Relaxed structures: Im-3m K(111) on R-3m RbLaO2(0001)

1 cell of K(111) on 4 of RbLaO2(0001), with [01-1] along [1-210]; the film is strained by −0.8% and −0.8% in the plane and +0.4% along its normal. The learned potential PET-MAD placed the film on the substrate, for up to three pairs of terminations. DFT then relaxed up to 6 Å on each side of the interface, with the rest of the substrate held and the rest of the film rigid, and the same atoms of each slab alone.

The interface (K8La12O24Rb12), relaxed in r2SCAN+rVV10:
56
Lattice="-7.4447 0 0 3.7224 -6.4473 0 0 0 44.8" pbc="T T F"
Rb -2.057 -3.338 6.947
Rb -3.918 -0.114 6.947
O -0.117 -4.365 8.715
O -1.978 -1.141 8.715
O -3.67 -4.267 8.907
O -5.531 -1.044 8.907
La 1.859 -5.37 9.841
La -0.002 -2.147 9.841
La -1.881 -5.38 10.074
La -3.742 -2.157 10.074
O 1.795 -3.263 11.133
O -0.067 -0.04 11.133
O 0.04 -6.423 11.216
O -1.821 -3.199 11.216
Rb -3.722 -4.298 13.187
Rb 0 -4.298 13.187
Rb -5.583 -1.075 13.187
Rb -1.861 -1.075 13.187
O -1.861 -5.373 15.24
O 1.861 -5.373 15.24
O -3.722 -2.149 15.24
O 0 -2.149 15.24
La -1.861 -3.224 16.432
La 1.861 -3.224 16.432
La -3.722 0 16.432
La 0 0 16.432
O -3.722 -4.298 17.623
O 0 -4.298 17.623
O -5.583 -1.075 17.623
O -1.861 -1.075 17.623
Rb -1.861 -5.373 19.677
Rb 1.861 -5.373 19.677
Rb -3.722 -2.149 19.677
Rb 0 -2.149 19.677
O -5.524 -3.191 21.75
O -1.909 -3.182 21.757
O -3.71 -0.063 21.757
O -0.001 -0.002 21.81
La 0.006 -4.296 22.808
La -3.716 -4.307 22.975
La -5.587 -1.065 22.976
La -1.845 -1.067 22.989
O -1.772 -5.324 24.095
O 1.784 -5.309 24.111
O 0.015 -2.25 24.111
O -3.729 -2.154 24.268
K 1.825 -3.237 25.869
Rb 0.007 -6.397 26.049
Rb -1.823 -3.259 26.049
K -0.047 -0.022 29.103
K -3.809 -2.193 30.523
K -0.066 -4.328 31.655
K -0.073 -0.031 33.478
K -3.799 -2.17 35.222
K -0.082 -4.304 36.556
K 3.635 -6.444 37.914

The strained slab of Im-3m K(111) alone (K8), relaxed in r2SCAN+rVV10:
8
Lattice="-7.4447 0 0 3.7224 -6.4473 0 0 0 24" pbc="T T F"
K -0.047 -4.283 6.883
K 3.675 -6.446 8.225
K -3.78 -2.165 9.604
K -0.062 -4.317 11.325
K -0.065 -0.027 12.681
K -3.791 -2.165 14.425
K -0.073 -4.3 15.759
K 3.644 -6.44 17.117
